Relaxed structures from a DFT study of a vacancy of O in ZrSiO4 (I41/amd)

They can include metastable forms and reference structures, such as a clean host or a free molecule. Learned potentials proposed many of the starting structures, and made any amorphous part.

A periodic cell (O119Si30Zr30, charge +2), relaxed in HSE06:
179
Lattice="-9.9233 3.3078 -8.9489 3.3078 9.9233 8.9489 9.9233 -3.3078 -8.9489" pbc="T T T"
O -0.001 1.22 -15.973
O 1.167 3.323 -14.509
O 1.208 -0.004 -13.834
Zr 3.305 0.022 -13.422
Si -0.04 3.302 -13.417
O 3.29 2.107 -13.009
O 0.025 2.083 -12.352
O -0.044 4.523 -12.351
Zr 0.02 -0.002 -11.928
Si 3.301 3.318 -11.93
O 2.097 0.002 -11.51
O 4.529 0.014 -11.519
O 2.085 6.62 -11.511
Si -3.311 4.022 -11.429
O -4.551 3.163 -10.887
O -2.073 3.157 -10.894
O 2.088 3.319 -10.856
O 4.519 3.316 -10.862
Si 3.316 0.003 -10.443
Zr -6.632 3.305 -10.44
Zr 0.004 3.29 -10.445
Si 3.298 6.62 -10.436
O -3.306 5.127 -10.081
O 6.607 -1.21 -10.029
O -0.006 1.2 -10.02
O 6.619 1.226 -10.033
O -0.056 5.403 -10.042
O 3.309 1.212 -9.364
O 3.299 5.405 -9.364
O 3.292 7.833 -9.359
O -3.303 1.155 -9.326
Si 6.616 0.01 -8.975
Zr 3.301 3.314 -8.956
Si -0.035 6.605 -8.952
Zr -3.315 3.139 -8.881
Zr 3.3 9.921 -8.932
O -7.831 3.322 -8.531
O -5.393 3.309 -8.519
O -1.233 3.285 -8.527
O 1.204 3.294 -8.541
O 5.399 3.329 -8.542
O 1.217 -0.014 -7.876
O 5.411 0.02 -7.88
O 7.822 0.015 -7.881
O -5.36 6.575 -7.879
O -1.261 6.558 -7.878
O 1.182 6.595 -7.875
O 5.4 6.633 -7.875
Zr 3.293 0.012 -7.465
Si -6.621 3.328 -7.455
Si -0.005 3.279 -7.465
Si 6.618 3.355 -7.486
Zr 3.304 6.616 -7.464
Zr -3.316 6.692 -7.331
O -3.308 4.541 -7.126
O 3.287 4.523 -7.051
O -3.311 2.091 -7.014
O 3.319 2.089 -7.046
O 3.296 8.711 -7.037
O -0.002 2.07 -6.386
O 6.617 2.138 -6.402
O -6.626 4.542 -6.382
O -0.003 4.497 -6.395
O 6.618 4.56 -6.405
O -0.016 8.7 -6.376
O 6.613 -2.07 -6.222
Zr 6.616 0.113 -6.064
Si 3.3 3.309 -5.979
Si -3.311 3.355 -5.984
Zr -6.645 6.619 -5.954
Zr 0.012 6.552 -5.993
Zr 6.616 6.663 -5.971
Si 3.3 9.921 -5.958
O 2.137 0.022 -5.555
O 2.083 6.618 -5.555
O 4.518 6.626 -5.555
O 4.602 -0.039 -5.497
O 8.625 -0.049 -5.497
O -4.522 6.645 -5.52
O -2.095 6.633 -5.521
O 2.09 3.298 -4.898
O 4.525 3.314 -4.923
O 8.707 3.305 -4.922
O -4.524 3.366 -4.915
O -2.095 3.35 -4.916
O -2.077 9.94 -4.878
O 2.077 9.913 -4.885
Si 3.344 0.004 -4.467
Zr -0.003 3.271 -4.481
Zr 6.615 3.411 -4.531
Si 3.304 6.62 -4.481
Zr 0.002 9.723 -4.457
Si -3.309 6.634 -4.438
O -0.008 1.197 -4.054
O 0.006 5.356 -4.073
O 6.622 5.459 -4.096
O -6.631 7.837 -4.06
O 0.004 7.759 -4.059
O 6.613 1.236 -3.987
O 6.634 7.864 -4.039
O -3.314 1.225 -3.403
O 3.351 1.222 -3.398
O -3.312 5.412 -3.389
O 3.295 5.404 -3.41
O 9.942 5.409 -3.389
O 3.303 7.83 -3.4
O -3.294 7.851 -3.38
Zr -3.309 3.315 -2.997
Zr 3.291 3.321 -3
Zr 9.938 3.322 -2.999
Si 0.004 6.536 -2.974
Si 6.629 6.64 -2.98
Zr -3.327 9.943 -2.966
O -1.218 3.289 -2.572
O 1.215 3.287 -2.566
O 5.392 3.476 -2.649
O 7.84 3.479 -2.649
O -5.408 9.924 -2.558
O 1.197 9.949 -2.601
O -1.192 9.957 -2.599
O 1.208 0.002 -1.903
O -1.214 6.578 -1.917
O 1.221 6.576 -1.914
O 5.418 6.593 -1.9
O 7.83 6.588 -1.883
Si 6.617 3.399 -1.608
Si -0.003 3.29 -1.497
Zr -3.311 6.627 -1.491
Zr 3.314 6.606 -1.496
Zr 9.931 6.621 -1.467
Si 0.003 9.905 -1.499
O 3.357 2.093 -1.085
O 3.322 4.52 -1.07
O -3.291 8.721 -1.069
O 3.303 8.697 -1.077
O -3.305 11.144 -1.071
O 9.905 4.536 -1.045
O -0.001 2.086 -0.409
O 0.003 4.505 -0.423
O 0.002 8.676 -0.449
O 6.625 8.704 -0.42
O 6.621 4.373 -0.344
Si 3.338 3.3 -0.001
Zr 0.011 6.591 -0.009
Zr 6.623 6.636 0.008
Si -3.303 9.932 0.007
Si 3.304 9.908 0.003
O -2.086 6.63 0.407
O 2.105 6.606 0.413
O 4.543 6.606 0.421
O 8.702 6.672 0.478
O 11.125 6.681 0.475
O 2.115 3.302 1.071
O -2.085 9.938 1.079
O 2.092 9.905 1.081
Zr 0.019 3.292 1.477
Si 3.32 6.608 1.489
Zr 0.006 9.868 1.52
Si 9.917 6.675 1.56
O -0.009 5.374 1.903
O 6.626 5.433 1.931
O 0.016 7.804 1.895
O 6.617 7.852 1.915
O 3.323 5.389 2.558
O 3.32 7.82 2.567
O -3.308 12.04 2.571
Si 0.008 6.591 2.973
Si 6.624 6.656 3.005
Zr 3.319 9.906 2.991
O -1.205 9.914 3.401
O 1.221 9.911 3.403
O 1.218 6.602 4.051
O 5.408 6.626 4.069
Zr 3.31 6.615 4.474
Si 0.007 9.927 4.482
O 3.31 8.7 4.897
O 6.588 8.709 5.547
Si 3.3 9.911 5.977
O 2.086 9.917 7.059

A periodic cell (O119Si30Zr30), relaxed in HSE06:
179
Lattice="-9.9233 3.3078 -8.9489 3.3078 9.9233 8.9489 9.9233 -3.3078 -8.9489" pbc="T T T"
O 0.011 1.218 -15.985
Si 0 0.004 -14.91
O 1.211 3.314 -14.5
O 1.216 -0.005 -13.838
Zr 3.313 -0.004 -13.426
Si -0.002 3.307 -13.423
O 3.303 2.091 -13.007
O 0.01 2.09 -12.353
O -0.004 4.524 -12.353
Si -3.308 3.105 -12.04
Zr 0.01 0.002 -11.928
Si 3.299 3.307 -11.932
O 2.097 -0.005 -11.514
O 4.525 -0.001 -11.515
O 2.089 6.619 -11.512
O -4.515 3.257 -10.889
O -2.102 3.257 -10.889
O 2.086 3.307 -10.858
O 4.518 3.309 -10.86
Si 3.311 -0.002 -10.44
Zr -6.59 3.305 -10.449
Zr -0.027 3.307 -10.449
Si 3.303 6.618 -10.437
O 6.617 -1.207 -10.026
O 0.002 1.212 -10.024
O 6.615 1.221 -10.024
O -0.006 5.408 -10.023
O -3.308 1.204 -9.357
O 3.308 1.213 -9.368
O -3.307 5.396 -9.371
O 3.303 5.403 -9.364
O 3.303 7.833 -9.362
Si 6.616 0.007 -8.952
Zr -3.309 3.303 -8.996
Zr 3.297 3.308 -8.952
Zr -9.914 3.311 -8.944
Si -0.001 6.621 -8.947
O -7.826 3.305 -8.53
O -5.395 3.308 -8.54
O -1.222 3.311 -8.541
O 1.209 3.308 -8.532
O 5.396 3.316 -8.533
O 1.215 -0.001 -7.875
O 5.401 0.001 -7.878
O 7.831 0.003 -7.878
O -1.214 6.622 -7.871
O 1.213 6.621 -7.871
O 5.399 6.615 -7.874
Zr 3.306 -0.002 -7.459
Si -6.609 3.306 -7.461
Si -0.008 3.31 -7.462
Si 6.611 3.324 -7.461
Zr -3.309 6.608 -7.458
Zr 3.308 6.616 -7.454
O -3.307 2.09 -7.045
O 3.311 2.09 -7.039
O -3.307 4.526 -7.045
O 3.304 4.522 -7.039
O 3.302 8.71 -7.033
O -0.007 2.095 -6.386
O 6.613 2.105 -6.389
O -6.611 4.521 -6.386
O -0.006 4.526 -6.387
O 6.613 4.527 -6.378
O 0.002 8.73 -6.364
O 6.617 -2.072 -6.295
Zr -0.001 0.002 -5.963
Zr 6.615 0.04 -5.971
Si -3.307 3.308 -5.977
Si 3.307 3.306 -5.967
Zr -6.616 6.614 -5.966
Zr -0.001 6.619 -5.969
Zr 6.618 6.611 -5.959
O 2.095 0.005 -5.55
O 4.529 -0.024 -5.543
O 8.701 -0.023 -5.542
O -4.523 6.618 -5.548
O -2.091 6.62 -5.546
O 2.091 6.619 -5.545
O 4.522 6.616 -5.546
O -4.52 3.307 -4.896
O -2.094 3.309 -4.896
O 2.091 3.307 -4.894
O 4.523 3.302 -4.893
O 8.705 3.303 -4.892
O -2.088 9.941 -4.885
O 2.09 9.943 -4.885
Si 3.309 -0.003 -4.475
Zr -0.002 3.309 -4.477
Zr 6.614 3.279 -4.463
Si -3.308 6.618 -4.475
Si 3.307 6.616 -4.473
Zr 0.001 9.917 -4.452
O 6.615 1.149 -4.069
O -0.002 1.216 -4.054
O 0 5.408 -4.061
O -6.62 7.83 -4.057
O 0 7.841 -4.05
O 6.622 7.824 -4.052
O 6.62 5.39 -4.05
O -3.306 1.215 -3.396
O 3.31 1.214 -3.405
O -3.31 5.404 -3.402
O 3.309 5.4 -3.4
O 9.924 5.401 -3.394
O -3.306 7.834 -3.402
O 3.305 7.832 -3.4
Si 0.003 0.001 -2.977
Zr -3.306 3.31 -2.989
Zr 3.307 3.304 -2.985
Zr 9.921 3.309 -2.982
Si 0 6.617 -2.981
Si 6.622 6.606 -2.978
Zr -3.318 9.926 -2.979
O -1.214 3.312 -2.567
O 1.215 3.311 -2.567
O 5.402 3.299 -2.57
O 7.83 3.299 -2.569
O -5.406 9.923 -2.562
O -1.211 9.941 -2.571
O 1.211 9.941 -2.572
O 1.219 0.001 -1.906
O -1.217 6.616 -1.91
O 1.216 6.615 -1.91
O 5.404 6.613 -1.906
O 7.835 6.612 -1.897
Si 0.001 3.31 -1.493
Si 6.616 3.3 -1.494
Zr -3.313 6.618 -1.493
Zr 3.31 6.613 -1.491
Zr 9.927 6.625 -1.477
Si 0 9.925 -1.489
O 3.312 2.092 -1.077
O 3.31 4.522 -1.075
O 9.922 4.535 -1.062
O -3.306 8.71 -1.075
O 3.305 8.707 -1.074
O -3.31 11.135 -1.074
O 0.002 2.096 -0.418
O 0.001 4.525 -0.419
O 6.618 4.518 -0.42
O 0.001 8.703 -0.427
O 6.617 8.706 -0.416
Si 3.309 3.306 -0.002
Zr -0.001 6.616 0.001
Zr 6.618 6.613 0.007
Si -3.309 9.923 0.003
Si 3.307 9.922 0.001
O -2.095 6.622 0.417
O 2.093 6.615 0.419
O 4.524 6.615 0.42
O 11.14 6.657 0.449
O 8.713 6.656 0.45
O 2.094 3.307 1.072
O 4.523 3.308 1.073
O -2.093 9.919 1.076
O 2.093 9.921 1.076
Zr 0.002 3.306 1.49
Si 3.308 6.616 1.493
Si 9.927 6.653 1.528
Zr 0 9.927 1.496
O -0.007 5.398 1.912
O 6.623 5.401 1.914
O -0.001 7.829 1.909
O 6.607 7.831 1.913
O 3.307 5.401 2.566
O 3.309 7.83 2.568
O -3.301 12.015 2.565
Si -0.003 6.615 2.983
Si 6.618 6.617 2.987
O -1.213 9.922 3.405
O 1.216 9.922 3.405
O 1.212 6.617 4.057
O 5.402 6.61 4.06
Zr 3.305 6.616 4.475
Si 0.002 9.922 4.48
O 3.308 8.71 4.896
O 6.605 8.704 5.545
O 2.094 9.924 7.049

A periodic cell (O119Si30Zr30, charge -1, net moment 1 μB), relaxed in HSE06:
179
Lattice="-9.9233 3.3078 -8.9489 3.3078 9.9233 8.9489 9.9233 -3.3078 -8.9489" pbc="T T T"
O 0.028 1.215 -15.993
Si 0.031 0.003 -14.909
O 1.218 3.311 -14.498
O 1.265 -0.01 -13.857
Zr 3.32 -0.006 -13.422
Si 0.002 3.307 -13.424
O 3.309 2.091 -13.005
O -0.004 4.525 -12.353
O 0.024 2.097 -12.348
Si -3.307 3.076 -12.053
Zr -0.005 0.002 -11.944
Si 3.299 3.305 -11.93
O 2.097 -0.007 -11.517
O 4.528 -0.002 -11.51
O 2.088 6.618 -11.506
O -4.511 3.249 -10.887
O -2.103 3.251 -10.885
O 2.086 3.311 -10.856
O 4.516 3.304 -10.857
Zr -6.584 3.298 -10.45
Si 3.307 -0.003 -10.442
Zr -0.031 3.304 -10.447
Si 3.308 6.617 -10.438
O 6.618 -1.206 -10.025
O 0.014 1.218 -10.017
O 6.616 1.221 -10.027
O -0.007 5.408 -10.02
O 3.303 1.213 -9.369
O -3.308 5.394 -9.371
O 3.307 5.402 -9.364
O 3.308 7.833 -9.366
O -3.307 1.199 -9.336
Zr -3.305 3.298 -9
Zr 3.296 3.308 -8.952
Si 0.001 0.001 -8.949
Si 6.616 0.009 -8.95
Zr -9.911 3.31 -8.945
Si 0 6.622 -8.941
O -7.819 3.306 -8.53
O -5.389 3.307 -8.542
O -1.22 3.318 -8.537
O 1.21 3.32 -8.528
O 5.395 3.309 -8.53
O 1.214 0 -7.872
O 5.396 0.011 -7.885
O 7.836 0.012 -7.884
O -1.218 6.626 -7.873
O 1.219 6.624 -7.874
O 5.399 6.613 -7.871
Zr 3.307 -0.005 -7.46
Si -6.601 3.304 -7.462
Si -0.006 3.327 -7.457
Si 6.61 3.316 -7.458
Zr -3.303 6.609 -7.457
Zr 3.305 6.619 -7.453
O -3.305 2.089 -7.037
O 3.304 2.091 -7.042
O -3.309 4.526 -7.044
O 3.311 4.523 -7.038
O 3.322 8.712 -7.041
O 6.619 -2.046 -6.357
O -0.006 2.103 -6.389
O 6.611 2.1 -6.384
O -6.596 4.522 -6.39
O -0.005 4.539 -6.381
O 6.612 4.522 -6.378
O 0.004 8.726 -6.394
Zr -0.001 0.006 -5.965
Zr 6.616 0.021 -5.957
Si -3.303 3.31 -5.976
Si 3.308 3.306 -5.968
Zr -6.615 6.613 -5.967
Zr 6.618 6.607 -5.961
Zr 0 6.668 -5.94
O 4.514 -0.012 -5.556
O 8.716 -0.01 -5.554
O 2.088 0.004 -5.548
O -4.528 6.618 -5.546
O -2.101 6.615 -5.549
O 2.103 6.614 -5.548
O 4.529 6.615 -5.543
O -4.514 3.308 -4.893
O -2.091 3.31 -4.895
O 2.094 3.307 -4.894
O 4.523 3.298 -4.894
O 8.702 3.298 -4.891
O -2.16 9.94 -4.868
O 2.163 9.944 -4.868
Si 3.306 -0.002 -4.476
Zr -0.001 3.322 -4.482
Zr 6.614 3.265 -4.464
Si -3.312 6.617 -4.474
Si 3.312 6.614 -4.471
Zr 0.001 10.045 -4.426
O 6.616 1.144 -4.064
O 0 1.22 -4.056
O -6.625 7.828 -4.055
O -0.001 7.821 -4.06
O 6.626 7.817 -4.053
O 0.001 5.393 -4.045
O 6.619 5.382 -4.05
O -3.306 1.214 -3.396
O 3.313 1.216 -3.407
O -3.309 5.399 -3.403
O 3.31 5.395 -3.402
O 9.924 5.398 -3.395
O -3.322 7.825 -3.394
O 3.321 7.823 -3.392
Si 0.004 0.006 -2.98
Zr -3.304 3.31 -2.986
Zr 3.307 3.303 -2.984
Zr 9.92 3.307 -2.977
Si -0.001 6.625 -2.986
Si 6.621 6.6 -2.98
Zr -3.302 9.925 -2.995
O -1.214 3.308 -2.565
O 1.218 3.305 -2.565
O 5.401 3.294 -2.569
O 7.83 3.295 -2.568
O -5.405 9.922 -2.566
O -1.231 9.941 -2.516
O 1.233 9.941 -2.516
O 1.219 0.006 -1.907
O -1.215 6.613 -1.903
O 1.214 6.613 -1.904
O 5.405 6.606 -1.905
O 7.836 6.608 -1.903
Si 0.002 3.308 -1.494
Si 6.615 3.296 -1.494
Zr -3.31 6.62 -1.493
Zr 3.306 6.618 -1.49
Zr 9.928 6.624 -1.476
Si 0.001 9.918 -1.472
O 3.316 2.091 -1.077
O 3.309 4.52 -1.075
O 9.922 4.532 -1.064
O -3.314 8.703 -1.067
O 3.313 8.704 -1.066
O -3.32 11.138 -1.068
O 0.002 2.094 -0.42
O 0.004 4.522 -0.419
O 6.618 4.516 -0.425
O 0.001 8.698 -0.404
O 6.615 8.705 -0.419
Si 3.311 3.304 -0.002
Zr -0.002 6.614 0
Zr 6.617 6.611 0.006
Si -3.311 9.921 0.001
O -2.096 6.616 0.422
O 2.089 6.614 0.419
O 4.518 6.613 0.42
O 8.713 6.652 0.433
O 11.142 6.652 0.432
O 2.095 3.303 1.07
O 4.525 3.31 1.071
O -2.095 9.915 1.077
O 2.095 9.924 1.077
Zr 0.001 3.303 1.489
Si 3.302 6.616 1.493
Si 9.928 6.648 1.517
Zr 0 9.926 1.499
O -0.002 5.397 1.911
O 6.605 5.402 1.905
O -0.003 7.828 1.917
O 6.591 7.828 1.905
O 3.293 5.398 2.563
O 3.295 7.833 2.564
O -3.285 12.011 2.56
Si -0.006 6.611 2.986
Si 6.588 6.615 2.988
O -1.213 9.919 3.408
O 1.216 9.924 3.407
O 5.354 6.606 4.042
O 1.206 6.614 4.062
Zr 3.299 6.616 4.479
Si 0.002 9.921 4.481
O 3.304 8.713 4.895
O 6.592 8.71 5.548
O 2.095 9.926 7.043

A periodic cell (O119Si30Zr30, charge +2), relaxed in DD-r2SCAN (25.7% exact exchange):
179
Lattice="-9.8774 3.2925 -8.9279 3.2925 9.8774 8.9279 9.8774 -3.2925 -8.9279" pbc="T T T"
O 0 1.215 -15.931
O 1.164 3.309 -14.47
O 1.204 -0.005 -13.808
Zr 3.29 0.022 -13.391
Si -0.037 3.286 -13.385
O 3.275 2.097 -12.974
O 0.03 2.072 -12.328
O -0.045 4.504 -12.327
Zr 0.02 -0.002 -11.9
Si 3.286 3.303 -11.903
O 2.087 0.002 -11.478
O 4.508 0.014 -11.487
O 2.074 6.59 -11.479
Si -3.296 4.001 -11.405
O -4.531 3.147 -10.869
O -2.063 3.142 -10.876
O 2.079 3.304 -10.836
O 4.5 3.301 -10.843
Si 3.301 0.003 -10.419
Zr -6.604 3.289 -10.417
Zr 0.005 3.275 -10.422
Si 3.283 6.589 -10.412
O -3.291 5.103 -10.061
O 6.576 -1.205 -10
O -0.007 1.196 -9.992
O 6.588 1.222 -10.003
O -0.056 5.377 -10.014
O -3.288 1.152 -9.308
O 3.294 1.207 -9.348
O 3.284 5.379 -9.348
O 3.276 7.798 -9.343
Si 6.585 0.01 -8.953
Zr -3.3 3.127 -8.86
Zr 3.286 3.299 -8.935
Si -0.034 6.574 -8.932
Zr 3.284 9.875 -8.912
O -7.797 3.307 -8.507
O -5.368 3.296 -8.496
O -1.228 3.272 -8.504
O 1.199 3.279 -8.517
O 5.373 3.314 -8.517
O 1.212 -0.014 -7.863
O 5.385 0.02 -7.865
O 7.787 0.015 -7.866
O -1.256 6.527 -7.867
O 1.177 6.565 -7.863
O 5.374 6.602 -7.863
Si 6.588 3.341 -7.469
Zr 3.278 0.011 -7.448
Si -6.59 3.313 -7.439
Si -0.005 3.265 -7.448
Zr 3.288 6.586 -7.447
Zr -3.301 6.659 -7.318
O -3.293 4.52 -7.104
O -3.297 2.081 -6.994
O 3.305 2.078 -7.025
O 3.272 4.504 -7.03
O 3.28 8.669 -7.015
O -0.003 2.06 -6.378
O 6.586 2.129 -6.391
O -6.596 4.522 -6.373
O -0.003 4.478 -6.386
O 6.587 4.541 -6.396
O -0.017 8.661 -6.365
O 6.582 -2.058 -6.215
Zr 6.585 0.112 -6.046
Si -3.296 3.339 -5.97
Si 3.285 3.294 -5.965
Zr 0.012 6.524 -5.978
Zr 6.585 6.633 -5.958
Zr -6.614 6.589 -5.941
Si 3.285 9.875 -5.944
O 8.586 -0.051 -5.478
O 2.125 0.023 -5.538
O 4.58 -0.041 -5.479
O -4.503 6.613 -5.503
O -2.084 6.601 -5.504
O 2.072 6.589 -5.537
O 4.498 6.596 -5.537
O -2.085 3.335 -4.909
O 2.079 3.282 -4.893
O 4.505 3.299 -4.917
O 8.665 3.29 -4.916
O -4.505 3.35 -4.908
O -2.067 9.896 -4.872
O 2.067 9.869 -4.879
Si 3.325 0.003 -4.457
Zr -0.003 3.257 -4.472
Zr 6.584 3.395 -4.522
Si 3.289 6.59 -4.471
Si -3.294 6.602 -4.429
Zr 0.002 9.685 -4.446
O 0.005 5.332 -4.059
O 6.591 5.433 -4.082
O -0.009 1.193 -4.04
O 6.582 1.23 -3.975
O 0.003 7.727 -4.044
O -6.6 7.802 -4.045
O 6.603 7.829 -4.024
O -3.3 1.221 -3.401
O 3.335 1.218 -3.396
O -3.297 5.386 -3.387
O 3.279 5.378 -3.408
O 9.895 5.384 -3.387
O -3.278 7.816 -3.379
O 3.287 7.795 -3.398
Zr -3.294 3.3 -2.989
Zr 3.275 3.306 -2.994
Zr 9.892 3.307 -2.993
Si 0.004 6.508 -2.968
Si 6.597 6.609 -2.974
Zr -3.312 9.897 -2.959
O -1.214 3.274 -2.561
O 1.209 3.272 -2.556
O 5.367 3.459 -2.637
O 7.804 3.462 -2.637
O -1.188 9.913 -2.588
O 1.192 9.905 -2.59
O -5.382 9.877 -2.547
O 1.202 0.003 -1.904
O -1.21 6.548 -1.918
O 1.216 6.547 -1.916
O 5.391 6.561 -1.902
O 7.794 6.555 -1.885
Si 6.586 3.384 -1.603
Si -0.004 3.275 -1.494
Zr -3.295 6.596 -1.488
Zr 3.298 6.575 -1.493
Zr 9.884 6.591 -1.464
Si 0.003 9.861 -1.496
O 3.342 2.082 -1.079
O 3.306 4.5 -1.063
O -3.275 8.679 -1.062
O 3.286 8.657 -1.07
O -3.289 11.093 -1.064
O 9.859 4.516 -1.039
O 0.002 8.636 -0.454
O -0.002 2.075 -0.414
O 0.002 4.486 -0.428
O 6.595 8.662 -0.425
O 6.59 4.357 -0.349
Si 3.322 3.285 -0.002
Zr 0.011 6.561 -0.01
Zr 6.592 6.602 0.007
Si -3.288 9.887 0.007
Si 3.288 9.862 0.002
O -2.075 6.6 0.411
O 2.094 6.576 0.417
O 4.522 6.576 0.424
O 8.66 6.642 0.481
O 11.075 6.651 0.478
O 2.104 3.286 1.062
O 4.543 3.25 1.059
O -2.075 9.893 1.071
O 2.081 9.86 1.072
Zr 0.018 3.277 1.473
Si 3.304 6.577 1.484
Zr 0.006 9.824 1.516
Si 9.871 6.644 1.555
O -0.01 5.348 1.903
O 6.596 5.407 1.931
O 0.016 7.769 1.895
O 6.585 7.817 1.915
O 3.308 5.363 2.546
O 3.304 7.785 2.555
O -3.292 11.984 2.559
Si 0.008 6.561 2.965
Si 6.593 6.625 2.997
Zr 3.304 9.86 2.983
O -1.201 9.868 3.397
O 1.216 9.866 3.4
O 1.213 6.571 4.036
O 5.381 6.594 4.054
Zr 3.295 6.584 4.463
Si 0.006 9.881 4.471
O 3.294 8.659 4.891
O 6.552 8.668 5.529
Si 3.283 9.866 5.962
O 2.075 9.872 7.037

A periodic cell (O119Si30Zr30), relaxed in DD-r2SCAN (25.7% exact exchange):
179
Lattice="-9.8774 3.2925 -8.9279 3.2925 9.8774 8.9279 9.8774 -3.2925 -8.9279" pbc="T T T"
O 0.011 1.212 -15.942
Si -0.001 0.003 -14.876
O 1.207 3.298 -14.462
O 1.211 -0.007 -13.811
Zr 3.297 -0.005 -13.395
Si -0.001 3.291 -13.392
O 3.288 2.08 -12.972
O 0.011 2.078 -12.33
O -0.003 4.503 -12.329
Si -3.294 3.092 -12.01
Zr 0.01 0.001 -11.901
Si 3.284 3.29 -11.904
O 2.086 -0.006 -11.482
O 4.505 -0.002 -11.484
O 2.078 6.588 -11.48
O -4.496 3.239 -10.87
O -2.091 3.24 -10.87
O 2.075 3.291 -10.838
O 4.498 3.293 -10.84
Si 3.296 -0.003 -10.416
Zr -6.562 3.289 -10.425
Zr -0.026 3.292 -10.425
Si 3.287 6.587 -10.413
O 6.586 -1.204 -9.998
O 0.002 1.207 -9.996
O 6.584 1.216 -9.996
O -0.006 5.381 -9.995
O 3.293 1.208 -9.351
O -3.293 5.368 -9.355
O -3.293 1.198 -9.341
O 3.287 5.376 -9.348
O 3.288 7.797 -9.346
Zr -3.294 3.286 -8.974
Si 6.585 0.006 -8.931
Zr -9.869 3.295 -8.924
Zr 3.282 3.292 -8.932
Si -0.002 6.59 -8.926
O -7.792 3.289 -8.505
O -5.37 3.292 -8.515
O -1.217 3.295 -8.516
O 1.204 3.293 -8.507
O 5.37 3.3 -8.508
O 1.21 -0.001 -7.862
O 5.374 0 -7.865
O 7.796 0.002 -7.865
O -1.21 6.592 -7.858
O 1.208 6.59 -7.858
O 5.372 6.584 -7.861
Zr 3.29 -0.003 -7.442
Si -6.578 3.29 -7.444
Si -0.008 3.295 -7.445
Si 6.58 3.308 -7.444
Zr -3.294 6.577 -7.441
Zr 3.292 6.585 -7.437
O -3.292 2.079 -7.023
O 3.295 2.079 -7.018
O -3.292 4.505 -7.024
O 3.289 4.502 -7.017
O 3.286 8.668 -7.012
O -0.008 2.084 -6.377
O 6.582 2.094 -6.379
O -6.58 4.501 -6.377
O -0.007 4.506 -6.378
O 6.582 4.507 -6.369
O 0.002 8.689 -6.355
O 6.586 -2.062 -6.289
Zr -0.001 0.001 -5.95
Zr 6.584 0.038 -5.957
Si -3.292 3.292 -5.963
Si 3.292 3.29 -5.953
Zr -6.586 6.583 -5.953
Zr -0.001 6.59 -5.954
Zr 6.586 6.58 -5.946
O 2.083 0.005 -5.533
O 4.507 -0.024 -5.526
O 8.661 -0.022 -5.526
O -4.504 6.586 -5.531
O -2.081 6.589 -5.528
O 2.08 6.588 -5.527
O 4.502 6.585 -5.528
O -4.501 3.291 -4.89
O -2.083 3.294 -4.89
O 2.08 3.292 -4.888
O 4.503 3.286 -4.887
O 8.663 3.287 -4.886
O -2.078 9.895 -4.879
O 2.079 9.897 -4.879
Si 3.292 -0.003 -4.465
Zr -0.003 3.294 -4.468
Zr 6.583 3.263 -4.453
Si -3.294 6.587 -4.465
Si 3.292 6.585 -4.463
Zr 0 9.878 -4.44
O 6.584 1.142 -4.055
O -0.002 1.212 -4.04
O 0 5.383 -4.047
O 6.589 5.362 -4.035
O -6.59 7.794 -4.043
O 0 7.808 -4.036
O 6.591 7.787 -4.038
O -3.291 1.21 -3.394
O 3.294 1.209 -3.403
O -3.295 5.377 -3.4
O 3.293 5.373 -3.398
O 9.877 5.374 -3.392
O -3.291 7.799 -3.399
O 3.289 7.796 -3.397
Si 0.002 0.001 -2.971
Zr -3.292 3.294 -2.982
Zr 3.292 3.289 -2.978
Zr 9.875 3.293 -2.975
Si -0.001 6.588 -2.975
Si 6.59 6.574 -2.972
Zr -3.303 9.879 -2.972
O -1.21 3.297 -2.556
O 1.21 3.295 -2.556
O 5.375 3.282 -2.559
O 7.794 3.282 -2.558
O -5.38 9.876 -2.552
O -1.207 9.894 -2.559
O 1.206 9.894 -2.559
O 1.214 0.001 -1.908
O -1.212 6.585 -1.912
O 1.211 6.584 -1.911
O 5.377 6.581 -1.908
O 7.799 6.58 -1.899
Si 0 3.294 -1.49
Si 6.584 3.283 -1.491
Zr -3.297 6.586 -1.49
Zr 3.294 6.582 -1.488
Zr 9.881 6.593 -1.475
Si 0 9.877 -1.485
O 3.296 2.08 -1.07
O 3.294 4.501 -1.068
O 9.876 4.514 -1.056
O -3.291 8.668 -1.067
O 3.289 8.666 -1.066
O -3.296 11.085 -1.066
O 0.001 2.084 -0.423
O 0 4.504 -0.423
O 6.587 4.497 -0.425
O 0 8.66 -0.43
O 6.586 8.664 -0.421
Si 3.294 3.29 -0.002
Zr -0.002 6.584 0.001
Zr 6.587 6.581 0.006
Si -3.294 9.877 0.002
Si 3.291 9.876 0.001
O -2.085 6.591 0.421
O 2.082 6.583 0.423
O 4.504 6.584 0.423
O 8.671 6.624 0.453
O 11.089 6.625 0.452
O 2.083 3.291 1.063
O 4.503 3.292 1.065
O -2.083 9.873 1.067
O 2.082 9.874 1.067
Zr 0.002 3.29 1.486
Si 3.293 6.585 1.489
Si 9.881 6.62 1.523
Zr -0.001 9.88 1.492
O -0.007 5.371 1.912
O 6.593 5.374 1.914
O -0.002 7.793 1.909
O 6.576 7.795 1.914
O 3.292 5.374 2.555
O 3.293 7.795 2.556
O -3.286 11.957 2.553
Si -0.004 6.584 2.976
Si 6.587 6.585 2.98
O -1.209 9.876 3.402
O 1.211 9.876 3.401
O 1.207 6.585 4.042
O 5.375 6.578 4.045
Zr 3.289 6.585 4.464
Si 0.001 9.876 4.469
O 3.292 8.668 4.889
O 6.572 8.662 5.526
O 2.083 9.878 7.027
